Relaxed structures: amorphous In73Si12Sn10Hf5 oxide

A learned potential made each cell by melting and quenching, and DFT then relaxed it at 0 K.

A cell of the glass, with its volume free (Hf2In28O62Si4Sn4), relaxed in r2SCAN+rVV10:
100
Lattice="10.9318 0 0 0 10.9318 0 0 0 10.9318" pbc="T T T"
O 3.37 1.784 0.224
O 10.712 1.727 0.429
O 6.295 2.062 0.383
O 0.624 7.003 0.421
O 3.731 6.985 0.373
O 1.2 4.252 0.479
O 9.473 5.147 0.67
O 10.339 9.681 0.665
O 5.962 8.362 0.946
In 1.386 9.094 0.86
In 7.474 5.893 1.019
In 4.685 3.465 1.208
O 3.481 9.46 1.174
In 1.546 2.292 1.404
Si 4.366 8.1 1.354
Si 6.734 1.422 1.833
O 5.653 5.2 1.841
In 9.985 0.38 1.852
Sn 0.239 5.378 1.88
O 5.893 0.017 2.018
O 8.284 1.479 2.141
O 1.428 0.281 2.191
In 3.73 0.406 2.181
O 3.276 2.683 2.631
O 5.96 2.507 2.782
In 6.875 9.055 2.822
O 0.526 3.511 2.921
O 1.958 5.804 2.923
O 1.369 8.567 2.94
O 7.46 6.905 2.985
O 4.594 7.851 2.969
O 8.656 10.043 3.254
O 10.296 6.277 3.476
In 5.358 6.03 3.836
O 8.846 3.842 3.926
O 10.383 0.628 4.144
In 2.423 4.04 4.087
O 3.371 10.734 4.164
Sn 8.547 5.777 4.333
In 1.208 10.213 4.28
Hf 1.149 7.126 4.378
In 6.926 2.922 4.517
Si 8.882 0.015 4.6
In 10.522 2.726 4.599
O 6.226 9.815 4.629
O 4.075 4.841 5.03
O 6.769 4.957 4.983
In 4.321 8.975 4.954
O 8.166 1.396 5.165
O 0.026 8.562 5.215
O 1.717 2.601 5.441
O 2.719 7.788 5.445
O 5.197 2.047 5.648
O 5.381 7.265 5.65
O 1.351 5.498 5.752
O 8.568 6.92 5.93
In 3.335 1.033 5.963
O 8.752 10.117 5.969
O 1.584 10.787 6.249
O 10.119 3.191 6.568
In 3.421 6.182 6.625
In 6.631 10.17 6.63
In 9.682 8.466 6.785
O 4.513 9.897 6.9
In 5.136 3.596 6.958
In 6.825 6.839 7.132
In 0.999 3.992 7.207
In 8.753 1.948 7.433
O 7.229 3.627 7.466
O 3.071 4.051 7.695
O 5.289 5.514 7.669
O 7.115 0.796 7.898
O 7.565 8.741 7.949
O 3.186 1.058 8.097
In 1.218 0.352 8.242
O 10.087 0.509 8.281
O 8.371 5.793 8.466
O 2.962 6.958 8.582
O 10.297 8.394 8.728
In 3.647 9.09 8.701
O 5.152 2.597 8.903
Si 7.694 4.366 8.863
O 1.127 2.54 8.952
O 0.298 5.207 8.991
O 5.458 7.725 9.026
Sn 3.164 2.688 9.288
O 8.69 3.147 9.366
Hf 6.12 0.997 9.597
O 1.874 9.772 9.64
In 4.888 5.886 9.698
In 9.642 10.109 9.742
O 5.169 10.231 9.719
In 9.85 6.672 9.826
Sn 6.774 8.829 9.986
O 6.697 4.796 10.137
In 10.529 3.444 10.212
In 1.996 5.919 10.167
O 3.63 4.401 10.433
O 7.717 10.572 10.401
O 8.142 7.53 10.756

A cell of the glass, with its volume free (Hf2In28O64Si5Sn4), relaxed in r2SCAN+rVV10:
103
Lattice="11.0333 0 0 0 11.0333 0 0 0 11.0333" pbc="T T T"
O 8.596 4.138 0.344
O 2.77 7.007 0.298
Si 6.97 0.317 0.438
In 10.669 3.986 0.396
O 7.787 7.006 0.549
In 6.781 3.176 0.554
In 3.587 5.145 0.595
O 8.185 1.336 0.795
In 2.615 1.695 0.771
O 0.223 10.594 0.787
O 4.113 3.259 1.107
Si 6.299 7.398 1.071
In 10.142 1.172 1.422
O 0.453 7.567 1.395
O 5.375 6.068 1.475
O 0.832 2.525 1.695
O 3.471 9.07 1.745
In 9.352 6.498 1.792
O 6.408 0.012 1.955
In 10.98 9.322 2.372
O 3.505 1.02 2.546
In 2.562 7.385 2.526
O 6.42 8.167 2.539
O 6.446 2.893 2.576
O 10.421 4.844 2.575
O 2.504 5.314 2.612
In 4.663 10.336 2.74
O 7.852 5.474 3.049
O 9.305 2.289 3.11
In 4.452 2.821 3.189
In 1.104 3.917 3.275
O 9.493 8.023 3.326
O 10.001 10.906 3.256
In 7.436 1.319 3.469
In 5.88 6.02 3.558
O 1.331 8.657 3.885
Sn 8.992 4.138 3.999
O 3.975 6.998 4.186
In 7.746 8.749 4.329
O 2.698 3.255 4.364
O 6.84 10.622 4.542
O 5.098 4.415 4.661
O 4.108 10.012 4.715
In 10.461 1.246 4.78
O 10.832 3.331 5.021
In 10.668 7.397 5.031
O 4.976 1.733 5.09
O 7.841 2.908 5.127
O 6.647 7.144 5.225
O 1.401 0.606 5.311
In 3.17 5.223 5.298
O 9.408 5.608 5.377
Sn 2.114 9.796 5.387
O 1.113 6.031 5.669
In 2.863 1.994 6.028
In 4.794 7.868 6.01
O 8.993 8.239 6.116
Sn 5.412 10.982 6.067
O 9.333 0.279 6.205
In 6.112 3.215 6.216
O 0.585 8.799 6.459
In 10.812 4.682 6.838
In 7.886 6.413 6.823
O 3.164 8.964 6.797
O 2.521 3.811 6.941
O 6.799 1.148 7.02
O 3.772 6.344 6.959
O 6.046 9.29 6.964
O 3.793 0.563 7.186
Si 8.311 0.722 7.396
O 6.196 5.018 7.409
In 2.029 7.383 7.488
In 9.974 9.37 7.647
O 9.16 5.239 8.013
O 5.092 2.902 8.173
O 0.315 3.102 8.21
O 8.993 1.913 8.275
O 8.217 10.358 8.256
O 0.056 0.341 8.488
O 1.07 5.847 8.516
Si 5.382 4.418 8.73
O 7.452 7.341 8.683
Si 10.522 1.842 8.869
Sn 2.159 4.056 8.904
Hf 6.696 9.149 9.098
In 4.322 1.047 9.199
O 4.953 10.07 9.298
O 3.965 4.981 9.383
O 2.131 8.454 9.398
O 10.677 8.499 9.438
O 2.702 2.328 9.732
In 8.268 5.694 9.872
In 0.961 10.193 9.934
O 6.401 4.53 9.996
Hf 0.878 6.969 10.413
O 10.601 2.072 10.466
O 2.819 10.962 10.62
O 5.931 1.338 10.679
In 3.732 8.953 10.683
O 7.456 10.032 10.738
O 1.509 4.736 10.764
O 10.176 6.019 10.832
O 5.63 8.063 10.783

A cell of the glass, with its volume free (Hf2In28O62Si5Sn3), relaxed in r2SCAN+rVV10:
100
Lattice="11.0289 0 0 0 11.0289 0 0 0 11.0289" pbc="T T T"
Si 2.17 3.789 0.161
O 11.009 7.881 0.28
O 7.899 7.586 0.373
O 6.547 5.091 0.532
O 2.112 0.021 0.637
O 3.733 3.888 0.554
O 7.833 10.676 0.613
O 4.785 10.44 0.887
Hf 0.667 1.456 0.999
In 9.325 9.091 1.015
O 5.563 2.088 1.226
O 8.263 2.96 1.228
In 1.325 9.037 1.321
O 1.268 3.452 1.483
O 5.511 7.863 1.508
O 9.911 5.315 1.762
O 10.89 10.545 1.859
In 7.134 1.035 2.03
Hf 6.654 6.336 2.083
In 3.88 2.544 2.323
O 10.492 2.051 2.601
O 8.781 8.074 2.816
In 4.835 9.278 2.776
Sn 9.137 3.65 2.886
O 5.17 5.197 2.939
O 2.67 9.083 2.906
O 2.101 1.405 2.968
O 6.688 10.291 3.088
O 2.86 6.519 3.175
O 0.551 7.772 3.215
O 7.875 5.187 3.412
In 10.002 6.469 3.587
O 7.859 2.206 3.68
O 3.034 3.92 3.731
In 1.067 3.181 3.839
Si 3.817 5.362 3.802
Si 2.054 7.807 3.82
In 10.86 0.287 3.881
O 4.713 1.455 3.914
O 6.407 7.46 4.054
O 10.494 4.449 4.185
Sn 7.733 9.019 4.235
O 9.093 10.538 4.535
In 3.209 0.219 4.675
O 4.514 9.612 4.767
In 6.252 2.242 4.938
O 1.329 10.452 5.087
O 0.15 1.892 5.263
O 4.114 5.726 5.343
In 7.115 5.775 5.289
O 2.243 7.862 5.394
O 9.027 6.755 5.482
In 4.279 7.829 5.899
O 6.177 3.952 6.068
O 7.412 9.327 6.174
In 8.665 10.927 6.53
O 6.713 1.108 6.605
O 3.276 0.553 6.821
O 6.011 6.707 6.795
O 8.783 3.988 7.044
O 0.388 4.609 6.972
In 10.565 2.716 7.061
Sn 1.257 10.641 7.079
In 9.699 5.855 7.263
O 10.38 9.88 7.254
In 4.758 5.021 7.355
O 4.779 9.156 7.494
In 7.196 2.906 7.848
In 5.256 0.136 7.88
O 9.044 1.402 7.882
O 3.375 6.627 7.888
In 6.812 8.331 7.878
O 0.954 1.37 7.998
O 3.14 3.898 8.017
In 1.743 5.425 8.25
O 1.712 9.172 8.355
O 8.486 7.169 8.492
In 2.938 1.923 8.567
O 5.168 2.103 8.781
O 0.023 6.571 8.831
O 6.214 4.595 8.894
In 10.749 8.608 8.938
In 3.596 8.312 9.008
O 6.956 10.245 8.999
O 3.72 10.972 9.502
O 5.683 7.71 9.629
In 8.625 0.385 9.724
O 7.669 2.384 9.929
In 7.309 6.125 9.917
O 9.217 4.544 10.144
O 10.006 10.008 10.206
O 1.927 2.354 10.437
O 1.569 5.077 10.417
In 5.626 3.365 10.606
O 10.138 1.984 10.752
Si 8.907 3.08 10.775
O 2.989 8.826 10.927
In 10.692 5.855 10.971
In 6.367 9.146 11.013
Si 3.443 10.43 10.988

A cell of the glass, with its volume free (Hf2In28O62Si4Sn4), relaxed in r2SCAN+rVV10:
100
Lattice="10.8737 0 0 0 10.8737 0 0 0 10.8737" pbc="T T T"
In 8.109 1.104 0.008
In 2.517 3.738 0.155
O 8.11 7.891 0.439
O 3.884 0.168 0.579
O 0.947 5.116 0.592
O 9.855 2.37 0.724
In 1.237 7.141 0.667
O 9.33 10.467 0.877
In 4.662 9.058 0.963
In 0.246 0.742 1.166
O 4.195 4.285 1.204
O 8.45 4.531 1.213
In 7.065 6.254 1.294
In 5.948 3.249 1.492
O 1.945 2.249 1.559
O 7.556 1.875 2.046
O 5.29 7.326 2.007
Sn 8.772 8.873 2.018
O 6.443 9.831 2.049
O 1.48 10.397 2.159
O 2.323 7.022 2.348
O 10.642 7.981 2.261
In 3.232 0.699 2.562
Sn 9.152 3.176 2.601
In 3.945 5.749 2.754
O 6.201 4.927 2.858
O 8.264 6.904 2.987
O 3.752 9.534 2.959
O 10.724 4.472 3.079
O 5.13 1.769 3.157
O 10.503 1.773 3.304
Sn 6.814 0.427 3.379
In 1.383 3.136 3.438
In 1.724 8.749 3.397
O 8.549 10.041 3.552
In 10.332 6.397 3.693
O 3.051 4.235 3.89
In 5.182 8.439 3.993
O 8.4 3.905 4.319
O 2.58 1.612 4.41
Hf 7.282 5.631 4.451
O 3.925 6.886 4.564
In 9.833 0.316 4.723
O 7.911 1.299 4.78
O 0.936 7.361 4.893
O 0.773 10.096 4.93
O 5.865 10.292 4.913
In 4.312 2.908 4.961
O 6.596 7.435 5.09
O 9.093 6.198 5.459
O 6.03 4.358 5.587
O 3.581 9.773 5.97
In 2.15 0.366 6.063
In 8.109 2.825 6.134
In 2.671 6.421 6.1
O 9.05 9.538 6.156
Si 4.959 10.574 6.254
In 0.165 8.656 6.412
O 4.614 1.285 6.52
O 3.798 4.298 6.513
O 9.942 1.412 6.617
O 1.105 5.086 6.723
In 7.863 7.78 6.662
Si 5.362 5.076 7.004
O 1.819 1.945 7.304
In 10.049 5.431 7.282
O 6.927 5.935 7.356
O 4.469 6.44 7.444
O 7.114 1.576 7.476
O 1.907 7.863 7.514
O 5.773 9.843 7.475
In 8.445 0.053 7.556
O 9.803 7.481 7.66
O 8.868 3.823 7.756
O 0.793 10.319 7.752
In 2.295 3.86 7.927
O 5.603 3.981 8.225
Sn 0.238 1.399 8.413
O 7.769 8.996 8.604
In 5.546 1.953 8.735
O 3.467 10.425 8.946
Hf 1.93 9.071 9.02
Si 6.253 9.561 9.02
In 7.4 4.649 9.124
O 9.444 0.724 9.261
O 0.634 3.201 9.327
O 2.955 5.046 9.475
O 9.28 5.702 9.522
In 4.426 6.529 9.564
O 3.622 2.138 9.699
In 9.291 7.839 9.661
O 6.44 0.118 9.77
O 5.466 8.492 9.905
O 1.447 0.515 10.15
Si 3.107 0.635 10.094
O 0.341 8.404 10.139
O 6.793 2.76 10.392
O 6.161 5.728 10.397
O 3.006 7.949 10.476
In 10.162 4.237 10.687

A cell of the glass, with its volume free (Hf2In28O64Si5Sn4), relaxed in r2SCAN+rVV10:
103
Lattice="10.9647 0 0 0 10.9647 0 0 0 10.9647" pbc="T T T"
O 8.307 2.028 0.087
O 2.105 7.415 0.14
O 9.089 8.116 0.189
O 10.156 4.39 0.31
O 7.504 5.112 0.483
In 2.129 0.495 0.989
O 4.184 3.528 1.228
In 9.463 6.2 1.182
O 6.111 7.595 1.246
In 9.904 0.95 1.261
O 1.872 5.162 1.419
Sn 7.524 8.997 1.388
O 0.255 10.215 1.415
In 5.325 5.619 1.494
In 4.532 9.051 1.467
O 1.548 2.392 1.573
O 0.332 7.49 1.641
In 7.899 3.404 1.722
Si 1.929 6.776 1.76
O 3.605 7.187 2.016
O 8.687 10.48 2.21
O 3.171 10.34 2.356
O 8.554 7.761 2.639
O 6.659 1.962 2.722
O 9.418 2.293 2.802
Hf 2.568 3.624 2.787
O 6.111 9.766 2.824
O 6.691 4.709 2.934
In 10.326 9.127 2.985
O 9.647 5.346 3.205
O 4.126 4.863 3.418
O 1.782 6.761 3.496
In 7.937 0.753 3.794
O 3.489 2.128 3.801
In 5.403 3.157 3.862
In 7.819 6.214 3.894
O 1.07 4.132 3.976
O 10.625 -0.001 4.085
In 3.926 6.795 4.113
In 3.422 0.1 4.295
O 6.075 7.302 4.456
In 10.407 2.966 4.599
Sn 0.218 5.958 4.567
O 10.301 7.851 4.6
O 3.875 8.869 4.698
Sn 5.946 9.305 4.867
O 5.364 0.265 5.138
O 7.897 10.047 5.174
Si 0.419 0.124 5.515
O 8.666 1.985 5.495
O 1.833 10.271 5.489
O 0.675 1.715 5.815
O 5.891 3.102 5.823
O 7.528 5.487 5.788
O 10.309 4.654 5.936
O 3.904 6.504 6.2
O 1.172 6.779 6.21
In 9.274 8.671 6.177
In 2.519 8.363 6.302
In 7.757 3.619 6.62
O 2.812 4.06 6.634
O 10.423 10.382 6.635
In 6.183 6.665 6.764
O 5.782 8.691 6.81
In 5.31 1.447 6.922
In 8.57 0.459 7.082
O 3.363 1.172 7.25
Si 3.582 5.28 7.292
O 9.383 6.99 7.294
In 1.803 2.555 7.564
O 5.138 5.085 7.813
In 0.17 5.836 7.796
O 7.176 1.77 7.908
O 8.163 9.532 7.96
O 3.01 8.726 8.23
O 1.295 0.719 8.486
O 9.745 1.473 8.487
O 8.104 4.395 8.525
O 2.638 5.951 8.469
O 5.347 0.081 8.661
O 0.375 3.922 8.729
O 6.872 7.111 8.868
In 6.187 9.159 8.893
In 3.245 10.769 8.952
In 8.916 7.877 9.096
Si 10.875 0.594 9.278
O 10.95 7.218 9.474
In 9.412 3.269 9.614
In 6.404 5.069 9.582
Sn 3.49 7.293 9.697
O 10.36 10.088 9.667
O 2.872 3.266 9.803
In 6.656 1.137 10.001
O 5.601 2.983 10.049
O 4.543 8.887 10.303
O 4.643 5.83 10.492
O 2.009 10.003 10.482
O 0.114 1.558 10.619
Si 4.118 2.765 10.74
O 7.006 10.134 10.734
In 1.171 3.836 10.837
Hf 0.463 8.723 10.797
O 3.907 1.129 10.862

A cell of the glass, with its volume free (Hf2In28O62Si4Sn4), relaxed in r2SCAN+rVV10:
100
Lattice="10.8808 0 0 0 10.8808 0 0 0 10.8808" pbc="T T T"
O 7.639 4.237 0.15
Sn 1.964 7.965 0.074
In 6.439 2.463 0.227
In 1.281 2.006 0.39
O 8.263 7.831 0.445
Si 8.401 0.044 0.526
O 0.563 6.565 0.521
O 1.883 4.057 0.608
O 9.915 10.297 0.571
O 5.048 3.912 1.027
O 8.28 1.609 1.064
O 5.852 6.601 1.147
In 3.715 10.724 1.063
O 3.098 6.643 1.336
Hf 6.453 8.483 1.516
O 5.405 1.189 1.589
In 9.701 6.838 1.624
O 1.921 9.227 1.742
O 7.598 10.203 1.746
O 2.558 1.437 2.147
O 0 1.528 2.078
In 6.62 4.971 2.163
Sn 1.653 5.397 2.175
O 4.718 9.394 2.304
In 4.15 2.699 2.528
In 0.092 10.134 2.514
O 10.573 5.152 2.592
O 8.038 3.621 2.912
Sn 9.021 1.839 3.004
O 10.074 8.303 2.992
O 8.134 6.244 3.132
In 6.066 0.041 3.306
O 2.607 4.004 3.401
In 3.231 8.291 3.396
O 5.341 4.113 3.692
In 1.29 1.992 3.837
O 2.178 6.523 3.803
O 6.806 8.933 3.795
O 9.579 0.128 3.962
Sn 9.234 4.713 4.13
O 4.635 1.367 4.232
O 1.445 10.719 4.163
O 7.385 1.369 4.303
O 10.212 2.937 4.293
O 4.765 6.942 4.303
In 8.541 7.923 4.414
Hf 3.848 5.277 4.678
O 3.964 9.411 5.065
In 6.11 2.827 5.249
O 10.178 5.874 5.462
O 7.964 4.029 5.746
In 5.713 8.402 5.655
In 8.548 0.086 5.836
O 1.678 2.677 5.776
In 3.817 0.366 5.94
O 9.586 8.94 5.857
In 0.653 9.967 5.878
O 7.344 7.068 6.109
O 5.132 4.493 6.281
In 0.819 4.566 6.252
O 2.706 5.406 6.302
O 6.763 10.166 6.554
O 1.211 8.197 6.696
O 4.974 1.865 6.811
O 2.081 0.24 7.078
O 7.893 1.817 7.09
Si 8.567 3.294 7.093
In 10.172 7.348 7.121
O 10.244 0.225 7.186
O 10.172 3.312 7.154
O 4.67 7.48 7.402
In 6.25 5.849 7.472
In 0.793 1.894 7.619
In 2.589 7.005 7.583
O 0.531 5.883 7.946
In 6.334 0.652 8.14
In 4.186 3.331 8.119
O 4.514 10.344 8.088
O 8.011 4.162 8.39
O 2.105 3.418 8.503
O 9.225 8.369 8.78
O 5.027 5.004 9.005
In 2.556 10.544 9.04
O 6.843 7.199 9.083
In 5.207 8.637 9.077
In 10.132 10.279 9.247
O 5.638 2.166 9.31
O 0.565 1.036 9.527
O 1.038 9.084 9.511
O 2.669 6.481 9.617
In 1.02 4.907 9.724
Si 8.302 7.426 9.738
O 8.059 0.108 9.793
O 9.122 6.02 9.779
Si 8.757 4.428 9.881
O 10.178 3.706 10.082
O 3.538 9.071 10.372
O 3.05 1.076 10.452
In 4.359 5.61 10.839
O 6.052 9.37 10.754
